Li4CaSe2I2 (P4/mmm)

Li4CaSe2I2 was built from Li4SrSe2I2 (P4/mmm; itself a randomly generated crystal) by replacing Sr by Ca.

PBEsol: plane-wave DFT (Quantum ESPRESSO), gave the structure
G0W0@PBE: many-body GW (VASP), at the PBEsol geometry
MACE-MPA-0: machine-learned potential, relaxed for itself

Computing times, on virtual CPUs of a shared server
Method | k-points | One run
PBEsol (Quantum ESPRESSO) | 6×6×2 | 2.1 min on 2 CPUs
LAK (VASP) | 6×6×2 | not given
HSE06@PBE (GPAW) | 3×3×1 | not given
G0W0@PBE (VASP) | 3×3×1 | not given
MACE-MPA-0 | n/a | under 1 s on 1 CPU
One run is the wall time to compute the 9-atom cell from scratch, at fixed geometry with those k-points, plus any analysis of its bands, orbitals and charges, which differs between methods.

The G0W0@PBE gap is rough, as its k-mesh is coarse. Spin-orbit coupling is left out of the properties listed below, though the crystal holds I. The formation energy's elemental references include the I2 molecule.

Property | Method and value
Band gap (eV) | PBEsol gives 2.32, G0W0@PBE gives 4.56
Formation energy (eV/atom) | PBEsol gives −1.359, MACE-MPA-0 gives −1.345
Volume per atom (Å³) | PBEsol gives 26.05, MACE-MPA-0 gives 27.51
Mean static permittivity | PBEsol gives 11.3

In PBEsol the gap is direct; the valence edge is mainly Se p and I p; the conduction edge is mainly Ca d.

At 0 K, PBEsol finds no imaginary vibration at the zone centre, though MACE-MPA-0 finds it unstable, with imaginary vibration in a supercell of 36 atoms (down to 47i cm⁻¹).

The crystal is tetragonal (P4/mmm). Its primitive cell in JSON:
{"lattice_angstrom": [[4.6091, 0.0, 0.0], [0.0, 4.6091, 0.0], [0.0, 0.0, 11.0377]], "species": ["Li", "Li", "Li", "Li", "Se", "Se", "Ca", "I", "I"], "fractional": [[0.0, 0.5, 0.1725], [0.5, 0.0, 0.1725], [0.0, 0.5, 0.8275], [0.5, 0.0, 0.8275], [0.5, 0.5, 0.2468], [0.5, 0.5, 0.7532], [0.5, 0.5, 0.5], [0.0, 0.0, 0.0], [0.0, 0.0, 0.5]]}